Relaxed structures from a DFT study of Si on Hf's site in a stack of orthorhombic Hf0.5Zr0.5O2 between TiN(111) electrodes with 5.6 more O per nm²

They can include metastable forms and reference structures, such as a clean host or a free molecule. Learned potentials proposed many of the starting structures, and made any amorphous part.

A periodic cell (Hf35N60O162SiTi80Zr36), relaxed in r2SCAN:
374
Lattice="15.1531 0 0 0 10.5307 0 -0.4786 1.3889 25.1728" pbc="T T T"
Ti 1.694 2.485 0.027
Ti 7.683 2.519 0.013
Ti 10.637 2.506 0.003
Ti 4.653 2.564 0.004
Ti 9.156 5.071 0.034
Ti 12.264 5.23 0.024
Ti 1.664 7.762 0.039
Ti 4.637 7.84 -0.001
Ti 7.712 7.793 0.004
Ti 10.72 7.81 0.028
Ti 9.172 10.34 0.042
Ti 3.154 10.362 0.039
Ti 3.192 5.114 0.06
N 12.228 3.445 1.016
N 1.645 0.761 1.129
N 4.666 0.783 1.109
N 7.681 0.772 1.129
N 10.701 0.766 1.109
N 13.75 0.835 1.061
N 0.159 3.428 1.081
N 6.176 3.426 1.11
N 1.634 6.019 1.114
N 7.682 6.038 1.122
N 10.723 6.004 1.08
N 4.672 6.066 1.127
N 13.759 6.078 1.105
N 0.115 8.694 1.08
N 6.181 8.69 1.101
N 12.246 8.712 1.094
N 3.167 3.392 1.159
N 9.178 3.363 1.171
N 9.207 8.635 1.158
N 3.149 8.653 1.158
Ti 9.205 1.646 2.315
Ti 0.102 1.661 2.282
Ti 3.142 1.655 2.297
Ti 6.174 1.661 2.299
Ti 12.25 1.689 2.279
Ti 1.64 4.288 2.29
Ti 4.679 4.281 2.318
Ti 7.677 4.272 2.323
Ti 10.708 4.267 2.29
Ti 13.762 4.302 2.258
Ti 0.094 6.927 2.287
Ti 3.171 6.933 2.315
Ti 6.175 6.929 2.294
Ti 9.209 6.92 2.299
Ti 12.253 6.948 2.299
Ti 4.665 9.543 2.306
Ti 7.684 9.541 2.318
Ti 1.641 9.557 2.293
Ti 10.718 9.563 2.299
Ti 13.753 9.586 2.267
N 1.623 2.541 3.533
N 13.745 2.553 3.525
N 0.111 5.177 3.526
N 3.15 5.171 3.546
N 12.24 5.17 3.526
N 1.619 7.804 3.532
N 10.73 7.799 3.541
N 13.755 7.817 3.524
N 0.107 10.449 3.526
N 3.148 10.432 3.546
N 12.238 10.465 3.527
N 4.661 2.522 3.552
N 7.693 2.519 3.569
N 10.721 2.537 3.56
N 9.202 5.148 3.553
N 6.17 5.156 3.561
N 4.67 7.795 3.561
N 7.688 7.785 3.558
N 6.175 10.42 3.554
N 9.202 10.429 3.563
Ti 1.618 0.8 4.783
Ti 4.665 0.761 4.79
Ti 7.68 0.756 4.811
Ti 10.713 0.809 4.837
Ti 13.755 0.779 4.768
Ti 0.098 3.429 4.768
Ti 3.135 3.413 4.789
Ti 6.171 3.377 4.805
Ti 9.217 3.407 4.827
Ti 12.242 3.428 4.8
Ti 4.66 6.037 4.8
Ti 7.677 6.022 4.797
Ti 10.713 6.035 4.786
Ti 13.758 6.047 4.777
Ti 1.623 6.059 4.784
Ti 0.095 8.703 4.774
Ti 3.142 8.674 4.783
Ti 6.181 8.658 4.821
Ti 9.202 8.673 4.774
Ti 12.254 8.704 4.766
N 3.138 1.68 5.95
N 1.626 4.315 5.94
N 3.152 6.948 5.947
N 9.215 6.922 5.942
N 10.728 9.59 5.943
N 13.758 9.564 5.949
N 6.16 1.61 5.995
N 0.116 1.676 5.968
N 12.188 1.719 6.033
N 4.639 4.267 5.979
N 7.682 4.254 5.993
N 10.7 4.309 6.005
N 13.746 4.317 5.975
N 0.121 6.935 5.978
N 6.161 6.872 6.024
N 12.249 6.949 5.952
N 4.644 9.53 5.977
N 7.68 9.495 6.012
N 1.622 9.583 5.952
N 9.211 1.661 6.057
Ti 3.117 5.216 7.049
Ti 12.184 5.2 7.046
Ti 1.684 7.831 7.034
Ti 10.725 7.848 7.017
Ti 12.259 10.431 7.023
Ti 3.132 10.471 7.04
Ti 4.64 2.532 7.08
Ti 7.646 2.508 7.083
Ti 1.656 2.588 7.052
Ti 13.759 2.573 7.069
Ti 6.164 5.066 7.105
Ti 0.137 5.162 7.072
Ti 9.163 5.21 7.09
Ti 7.713 7.68 7.098
Ti 4.63 7.807 7.088
Ti 13.76 7.829 7.064
Ti 6.157 10.384 7.088
Ti 9.18 10.393 7.062
Ti 0.11 10.46 7.055
Ti 10.663 2.67 7.255
O 10.727 0.634 8.306
O 1.603 0.847 8.311
O 3.15 3.485 8.281
O 12.421 3.585 8.329
O 1.612 6.126 8.312
O 10.736 6.172 8.271
O 12.269 8.711 8.343
O 3.144 8.753 8.281
O 6.188 3.162 8.428
O 4.569 0.603 8.52
O 7.549 0.573 8.492
O 13.932 0.796 8.509
O 0.033 3.398 8.48
O 4.547 5.88 8.515
O 7.538 5.941 8.458
O 14.012 6.084 8.536
O 6.362 8.5 8.527
O 9.333 8.531 8.475
O -0.075 8.711 8.56
O 10.045 2.752 9.396
Si 10.547 1.278 9.789
Hf 0.475 1.779 9.795
Hf 5.958 6.69 9.838
Hf 0.492 7.024 9.806
Hf 7.966 9.394 9.821
Hf 13.493 9.671 9.758
Hf 5.902 1.557 9.867
Hf 8.36 4.104 9.906
Hf 13.443 4.466 9.855
Hf 3.361 4.542 10.032
Hf 10.652 7.265 9.999
Hf 3.329 9.818 10.031
O 11.94 0.744 10.562
O 9.351 5.806 10.648
O 12.159 5.968 10.609
O 7.432 2.463 10.734
O 1.891 3.146 10.65
O 1.858 8.427 10.657
O 9.409 11.034 10.706
O 4.68 3.101 10.799
O 6.756 5.045 10.793
O 1.971 5.875 10.844
O 4.632 8.386 10.772
O 1.902 0.609 10.866
O 7.218 7.781 10.927
O 12.035 8.66 10.89
O 6.732 10.461 10.938
O 12.103 3.48 11.022
O 14.568 3.162 11.099
O 14.525 8.429 11.136
O 14.512 11.055 11.112
O 4.464 0.649 11.24
O 14.632 5.817 11.184
O 4.526 5.911 11.247
O 9.429 8.639 11.184
O 9.274 3.586 11.803
Zr 13.02 2.011 12.135
Zr 3.113 2.095 12.099
Zr 10.889 4.721 12.15
Zr 3.132 7.374 12.079
Zr 0.955 4.547 12.179
Zr 13.06 7.249 12.192
Zr 0.905 9.81 12.175
Zr 10.856 10.015 12.164
O 10.648 6.833 12.343
Zr 8.516 1.728 12.41
Zr 5.55 4.334 12.395
Zr 8.497 7.037 12.396
Zr 5.483 9.604 12.428
O 1.7 3.064 13.445
O 6.905 3.083 13.389
O 7.148 5.733 13.363
O 12.465 5.674 13.4
O 2.176 5.845 13.427
O 1.692 8.331 13.431
O 6.921 8.371 13.408
O 7.066 11 13.439
O 12.356 10.991 13.375
O 2.134 11.107 13.439
O 11.834 3.198 13.484
O 11.929 8.542 13.471
O 4.348 2.668 13.701
O 4.363 7.933 13.695
O 14.233 2.471 13.849
O 9.662 10.452 13.78
O -0.14 5.063 13.946
O 14.254 7.73 13.887
O -0.197 10.362 13.898
O 9.823 5.167 14.002
O 4.772 5.236 14.076
O 4.713 10.513 14.099
O 9.177 7.811 14.186
O 9.144 2.449 14.268
Hf 10.925 1.601 14.629
Hf 10.952 6.877 14.614
Hf 0.739 1.578 14.7
Hf 5.874 1.629 14.707
Hf 3.077 4.244 14.657
Hf 8.161 4.225 14.693
Hf 13.285 4.204 14.688
Hf 0.762 6.827 14.697
Hf 5.904 6.878 14.692
Hf 3.041 9.506 14.665
Hf 8.095 9.525 14.732
Hf 13.285 9.512 14.707
O 11.878 2.984 15.937
O 12.242 5.626 15.88
O 7.193 5.653 15.93
O 11.879 8.259 15.935
O 12.221 10.877 15.912
O 1.779 2.964 15.956
O 6.789 3.033 15.97
O 2.141 5.601 15.965
O 1.781 8.224 15.96
O 6.791 8.289 15.98
O 2.111 10.865 15.977
O 7.165 10.929 15.981
O -0.279 1.047 16.446
O 4.139 3.723 16.418
O 4.131 8.991 16.421
O 4.811 1.137 16.504
O 9.89 1.094 16.482
O 14.263 3.687 16.462
O 9.13 3.782 16.537
O -0.247 6.323 16.456
O 4.83 6.404 16.47
O 9.909 6.408 16.461
O 14.275 8.965 16.457
O 9.138 9.057 16.521
Zr 13.211 1.939 17.22
Zr 8.217 1.973 17.226
Zr 5.796 4.606 17.235
Zr 10.854 4.606 17.169
Zr 8.239 7.232 17.236
Zr 13.231 7.217 17.194
Zr 10.842 9.856 17.228
Zr 3.143 1.966 17.276
Zr 0.763 4.579 17.252
Zr 3.16 7.225 17.259
Zr 0.754 9.851 17.288
Zr 5.777 9.869 17.253
O 12.227 5.854 18.434
O 11.841 3.22 18.479
O 7.166 5.897 18.506
O 11.868 8.48 18.486
O 12.218 11.124 18.524
O 7.173 11.154 18.527
O 1.776 3.269 18.57
O 6.814 3.27 18.56
O 2.113 5.892 18.557
O 1.794 8.531 18.571
O 6.805 8.531 18.571
O 2.096 11.172 18.579
O 14.266 2.538 18.946
O 9.833 5.177 18.934
O 14.271 7.844 18.944
O 9.19 2.531 19.013
O 4.159 2.589 19.034
O -0.286 5.193 18.978
O 4.743 5.211 18.976
O 9.205 7.819 18.997
O 4.175 7.854 19.016
O 9.844 10.427 19.02
O -0.281 10.451 19.034
O 4.746 10.478 18.993
Hf 13.176 4.277 19.7
Hf 10.906 6.905 19.72
Hf 0.716 1.676 19.817
Hf 5.839 1.672 19.76
Hf 10.862 1.66 19.765
Hf 3.114 4.306 19.824
Hf 8.221 4.298 19.778
Hf 0.72 6.927 19.76
Hf 5.841 6.928 19.759
Hf 8.186 9.546 19.793
Hf 13.183 9.529 19.76
Hf 3.142 9.559 19.827
O 12.199 5.614 20.948
O 11.846 2.989 21.048
O 11.824 8.257 21.04
O 7.125 5.592 21.065
O 7.132 10.87 21.077
O 12.215 10.933 21.131
O 1.708 2.991 21.167
O 6.768 2.996 21.174
O 2.092 5.636 21.164
O 6.803 8.233 21.193
O 1.695 8.261 21.168
O 2.134 10.883 21.172
O 9.736 6.278 21.32
O 14.217 3.637 21.351
O -0.328 6.35 21.408
O 4.753 6.293 21.407
O 14.166 8.968 21.435
O 4.772 11.567 21.424
O 9.766 11.552 21.426
O 9.218 3.644 21.46
O 4.128 3.658 21.541
O 4.136 8.891 21.545
O 9.209 8.909 21.496
O -0.299 11.55 21.525
Zr 8.209 1.939 22.232
Zr 10.829 9.822 22.225
Zr 3.167 1.937 22.254
Zr 13.274 2.059 22.34
Zr 0.476 4.697 22.346
Zr 10.852 4.678 22.288
Zr 3.157 7.131 22.293
Zr 8.226 7.112 22.273
Zr 0.611 9.799 22.255
Zr 5.709 4.681 22.375
Zr 5.705 9.929 22.382
Zr 13.263 7.233 22.491
O 11.712 6.251 23.321
O 14.049 5.457 23.598
O 11.818 3.181 23.741
O 11.823 8.757 23.733
O -0.325 2.992 23.832
O 9.573 5.299 23.813
O 4.201 5.709 23.848
O 7.017 5.811 23.755
O -0.296 8.371 23.822
O 7.156 10.999 23.778
O 5.7 3.186 23.896
O 1.418 5.67 23.926
O 5.696 8.466 23.914
O 1.185 10.883 23.938
O 4.197 10.956 23.853
O 13.284 11.141 23.885
O 8.635 2.843 24.004
O 2.701 2.957 23.971
O 8.694 8.172 23.99
O 2.685 8.259 23.959
O 10.2 10.878 23.969
Ti 13.357 3.988 25.081
Ti -0.371 6.59 25.106
Ti 13.277 9.226 25.11
Ti -0.327 11.866 25.147
Ti 5.669 6.58 25.161
Ti 5.694 11.84 25.153
Ti 11.745 11.854 25.157

A periodic cell (Hf36N60O162Ti80Zr36), relaxed in r2SCAN:
374
Lattice="15.1531 0 0 0 10.5307 0 -0.4786 1.3889 25.1728" pbc="T T T"
Ti 1.731 2.521 0.02
Ti 7.701 2.545 0.014
Ti 4.668 2.583 0.018
Ti 9.186 5.116 0.038
Ti 6.159 5.221 0.002
Ti 12.296 5.281 -0.002
Ti 1.695 7.797 0.04
Ti 7.737 7.821 0.008
Ti 10.725 7.836 0.027
Ti 4.654 7.857 0.011
Ti 3.18 10.391 0.046
Ti 9.195 10.37 0.042
Ti 3.21 5.143 0.07
N 13.779 0.862 1.039
N 12.253 3.48 0.986
N 1.669 0.793 1.121
N 4.689 0.809 1.12
N 7.701 0.801 1.128
N 10.719 0.8 1.091
N 0.186 3.459 1.067
N 6.196 3.454 1.114
N 10.748 6.045 1.075
N 1.658 6.055 1.114
N 4.692 6.094 1.144
N 7.704 6.064 1.127
N 13.783 6.118 1.094
N 0.14 8.728 1.079
N 6.203 8.719 1.109
N 12.269 8.746 1.08
N 3.19 3.425 1.168
N 9.19 3.403 1.16
N 3.174 8.686 1.165
N 9.224 8.669 1.16
Ti 12.271 1.721 2.237
Ti 13.791 4.339 2.236
Ti 0.123 1.698 2.26
Ti 3.167 1.689 2.302
Ti 6.195 1.696 2.306
Ti 9.231 1.685 2.297
Ti 1.657 4.317 2.287
Ti 4.701 4.314 2.327
Ti 7.699 4.306 2.328
Ti 10.733 4.304 2.261
Ti 0.118 6.968 2.276
Ti 3.205 6.972 2.331
Ti 6.205 6.964 2.309
Ti 9.224 6.958 2.307
Ti 12.275 6.981 2.291
Ti 1.658 9.585 2.289
Ti 4.685 9.581 2.311
Ti 7.719 9.578 2.327
Ti 10.744 9.585 2.287
Ti 13.779 9.619 2.264
N 1.649 2.573 3.528
N 10.748 2.573 3.52
N 13.779 2.587 3.496
N 0.133 5.215 3.517
N 3.169 5.206 3.55
N 9.225 5.192 3.55
N 12.268 5.215 3.5
N 1.643 7.838 3.533
N 10.751 7.839 3.545
N 13.775 7.855 3.518
N 0.134 10.481 3.516
N 3.173 10.472 3.548
N 12.266 10.493 3.503
N 4.689 2.558 3.564
N 7.713 2.553 3.571
N 6.201 5.198 3.57
N 4.701 7.835 3.576
N 7.722 7.82 3.571
N 6.2 10.455 3.561
N 9.233 10.464 3.556
Ti 13.779 0.83 4.747
Ti 12.275 3.466 4.733
Ti 1.638 0.828 4.766
Ti 4.691 0.812 4.811
Ti 7.703 0.798 4.824
Ti 10.764 0.823 4.769
Ti 6.21 3.44 4.815
Ti 9.23 3.45 4.798
Ti 0.133 3.464 4.762
Ti 3.168 3.452 4.791
Ti 1.639 6.098 4.771
Ti 4.676 6.063 4.806
Ti 7.703 6.059 4.833
Ti 10.747 6.089 4.761
Ti 13.788 6.09 4.762
Ti 0.128 8.728 4.773
Ti 3.169 8.724 4.799
Ti 6.209 8.685 4.791
Ti 9.231 8.722 4.807
Ti 12.258 8.743 4.774
N 12.271 1.731 5.931
N 1.641 4.353 5.938
N 10.761 4.359 5.907
N 3.168 6.992 5.947
N 12.267 6.99 5.947
N 1.637 9.611 5.942
N 13.768 9.617 5.939
N 6.168 1.642 6.03
N 0.143 1.697 5.959
N 3.164 1.722 5.954
N 9.246 1.685 6.016
N 4.66 4.322 5.97
N 7.723 4.296 6.029
N 13.777 4.342 5.952
N 9.239 6.925 5.995
N 0.138 6.97 5.975
N 4.68 9.595 5.999
N 7.76 9.59 5.962
N 10.755 9.644 5.991
N 6.222 6.929 6.06
Ti 1.678 2.611 7.032
Ti 13.778 2.587 7.047
Ti 10.805 2.662 7.029
Ti 12.214 5.212 7.009
Ti 3.131 5.257 7.035
Ti 1.69 7.867 7.044
Ti 13.769 7.891 7.045
Ti 3.108 10.514 7.04
Ti 12.296 10.522 7.031
Ti 7.665 2.519 7.094
Ti 4.651 2.619 7.08
Ti 6.167 5.11 7.107
Ti 0.148 5.213 7.056
Ti 9.295 5.158 7.085
Ti 4.667 7.858 7.081
Ti 7.79 7.884 7.139
Ti 10.753 7.862 7.062
Ti 6.243 10.332 7.097
Ti 0.128 10.472 7.057
Ti 9.293 10.514 7.119
O 1.61 0.873 8.313
O 3.144 3.526 8.27
O 12.323 3.573 8.289
O 1.634 6.133 8.339
O 10.839 6.101 8.264
O 3.161 8.782 8.278
O 12.292 8.811 8.317
O 13.957 0.804 8.526
O 6.3 3.342 8.519
O 9.339 3.276 8.48
O -0.022 3.433 8.513
O 4.534 5.94 8.519
O 7.457 5.909 8.535
O 6.296 8.559 8.534
O -0.036 8.708 8.527
O 4.442 0.687 8.58
O 7.21 0.822 8.553
O 13.994 6.074 8.557
O 9.253 8.061 8.665
O 9.565 10.706 9.15
Hf 8.005 9.494 9.66
Hf 0.489 1.786 9.765
Hf 10.501 1.821 9.842
Hf 7.995 4.248 9.823
Hf 13.43 4.399 9.783
Hf 0.455 7.045 9.786
Hf 13.433 9.678 9.784
Hf 5.825 1.586 9.87
Hf 5.863 6.846 9.875
Hf 3.269 4.614 9.997
Hf 10.54 7.145 10.017
Hf 3.328 9.861 10.009
O 12.056 5.695 10.644
O 1.848 8.448 10.645
O 1.83 3.189 10.652
O 9.211 5.744 10.695
O 12.051 11.006 10.684
O 12.003 3.108 10.81
O 4.53 3.155 10.755
O 4.606 8.423 10.776
O 12.025 8.424 10.84
O 1.94 0.642 10.861
O 1.885 5.905 10.882
O 7.023 2.794 11.004
O 6.708 5.321 10.967
O 7.127 7.965 10.986
O 6.971 10.701 11.043
O 14.513 3.191 11.139
O 9.427 3.288 11.143
O 14.502 8.44 11.142
O 14.596 11.076 11.12
O 14.564 5.812 11.164
O 4.425 5.93 11.226
O 9.407 8.709 11.186
O 4.522 0.631 11.271
O 9.785 0.892 11.609
Zr 13.119 1.878 12.098
Zr 3.087 2.105 12.089
Zr 10.81 4.597 12.055
Zr 3.09 7.375 12.091
Zr 10.881 9.778 12.131
Zr 0.904 4.541 12.187
Zr 13.081 7.11 12.15
Zr 0.928 9.797 12.156
O 10.58 6.758 12.287
Zr 8.143 1.745 12.356
Zr 5.491 4.318 12.376
Zr 8.374 7.027 12.369
Zr 5.558 9.579 12.411
O 11.781 3.065 13.328
O 12.394 5.554 13.34
O 1.658 3.031 13.433
O 2.136 5.825 13.441
O 1.662 8.314 13.445
O 11.944 8.441 13.433
O 12.244 10.989 13.358
O 2.127 11.075 13.443
O 6.824 3.112 13.525
O 7.14 5.731 13.463
O 6.91 8.367 13.494
O 7.087 10.981 13.557
O 4.316 2.6 13.7
O 4.363 7.887 13.678
O 14.212 2.402 13.839
O 9.755 5.038 13.835
O -0.195 5.022 13.939
O 14.226 7.648 13.869
O -0.251 10.331 13.858
O 9.166 2.427 14.027
O 9.832 10.306 13.968
O 4.742 5.201 14.066
O 9.167 7.738 14.145
O 4.735 10.452 14.081
Hf 10.917 6.782 14.546
Hf 13.237 4.113 14.631
Hf 3.06 4.201 14.638
Hf 0.74 1.524 14.701
Hf 10.871 1.521 14.664
Hf 0.739 6.792 14.708
Hf 5.876 6.84 14.745
Hf 3.058 9.46 14.652
Hf 13.263 9.453 14.681
Hf 5.809 1.581 14.804
Hf 8.141 4.183 14.755
Hf 8.162 9.469 14.796
O 12.223 5.551 15.833
O 11.878 2.91 15.882
O 11.855 8.177 15.894
O 12.227 10.816 15.916
O 1.771 2.906 15.951
O 2.12 5.535 15.968
O 7.148 5.547 16
O 1.783 8.169 15.964
O 6.826 8.183 16.046
O 2.1 10.802 15.97
O 7.141 10.828 16.046
O 6.818 2.924 16.051
O 9.85 6.284 16.341
O -0.278 0.99 16.439
O 4.161 3.639 16.374
O 14.248 3.636 16.415
O 4.156 8.916 16.389
O 14.272 8.91 16.405
O 4.778 1.048 16.529
O 9.861 1.038 16.453
O 9.188 3.653 16.467
O -0.257 6.273 16.459
O 4.799 6.325 16.489
O 9.159 8.957 16.555
Zr 10.86 4.55 17.146
Zr 13.221 1.888 17.206
Zr 0.739 4.524 17.245
Zr 13.22 7.168 17.163
Zr 10.851 9.794 17.219
Zr 3.119 1.92 17.283
Zr 8.206 1.894 17.293
Zr 5.762 4.535 17.293
Zr 8.253 7.137 17.279
Zr 3.147 7.171 17.268
Zr 0.747 9.79 17.285
Zr 5.772 9.777 17.303
O 11.85 3.174 18.448
O 12.216 5.812 18.401
O 11.877 8.438 18.464
O 12.216 11.08 18.517
O 1.778 3.225 18.564
O 6.839 3.238 18.608
O 2.102 5.847 18.559
O 7.145 5.863 18.557
O 1.798 8.488 18.576
O 6.824 8.492 18.628
O 2.09 11.126 18.575
O 7.159 11.113 18.576
O 9.795 5.162 18.844
O 14.281 2.501 18.913
O 14.277 7.811 18.906
O 9.217 2.512 19.01
O 4.178 2.561 19.005
O -0.297 5.156 18.962
O 4.728 5.174 19.002
O 4.195 7.824 18.994
O 9.233 7.781 18.992
O -0.287 10.413 19.015
O 4.739 10.436 19.017
O 9.828 10.396 18.977
Hf 13.178 4.23 19.684
Hf 10.923 6.862 19.716
Hf 0.72 1.635 19.814
Hf 5.831 1.637 19.794
Hf 10.87 1.609 19.765
Hf 3.101 4.262 19.84
Hf 8.242 4.277 19.811
Hf 0.712 6.89 19.758
Hf 5.838 6.903 19.806
Hf 3.144 9.507 19.845
Hf 8.209 9.5 19.832
Hf 13.189 9.486 19.755
O 12.186 5.555 20.917
O 11.864 2.937 21.026
O 11.844 8.211 21.03
O 7.118 5.538 21.101
O 7.13 10.811 21.103
O 12.215 10.885 21.127
O 1.719 2.942 21.158
O 6.782 2.942 21.209
O 2.08 5.589 21.157
O 9.716 6.185 21.246
O 1.697 8.217 21.174
O 6.825 8.17 21.244
O 2.137 10.841 21.167
O 14.236 3.605 21.324
O -0.338 6.314 21.393
O 4.726 6.253 21.421
O 14.19 8.933 21.412
O 4.764 11.527 21.436
O 9.746 11.472 21.389
O 4.137 3.609 21.54
O 9.251 3.579 21.452
O 4.148 8.84 21.548
O 9.254 8.828 21.491
O -0.299 11.516 21.512
Zr 10.84 9.782 22.235
Zr 3.162 1.894 22.276
Zr 8.22 1.888 22.251
Zr 13.29 2.039 22.334
Zr 10.859 4.649 22.285
Zr 8.266 7.025 22.315
Zr 3.127 7.073 22.329
Zr 0.623 9.771 22.262
Zr 0.477 4.667 22.357
Zr 5.698 4.653 22.395
Zr 5.706 9.883 22.392
Zr 13.29 7.22 22.506
O 11.727 6.222 23.3
O 14.083 5.457 23.595
O 11.832 3.182 23.724
O 9.524 5.357 23.743
O -0.302 3 23.81
O 7.001 5.812 23.772
O -0.27 8.393 23.815
O 11.831 8.725 23.754
O 7.174 11.011 23.787
O 5.708 3.187 23.918
O 1.468 5.721 23.883
O 4.214 5.711 23.866
O 5.707 8.471 23.942
O 1.221 10.909 23.917
O 10.217 10.897 23.947
O 4.21 10.962 23.864
O 13.306 11.135 23.874
O 8.647 2.867 23.993
O 2.723 2.979 23.967
O 8.704 8.2 23.985
O 2.708 8.283 23.964
Ti 13.381 4.021 25.069
Ti -0.354 6.616 25.098
Ti 13.302 9.271 25.11
Ti -0.299 11.881 25.137
Ti 11.765 11.894 25.139
Ti 10.162 3.937 25.152
Ti 5.712 11.863 25.159
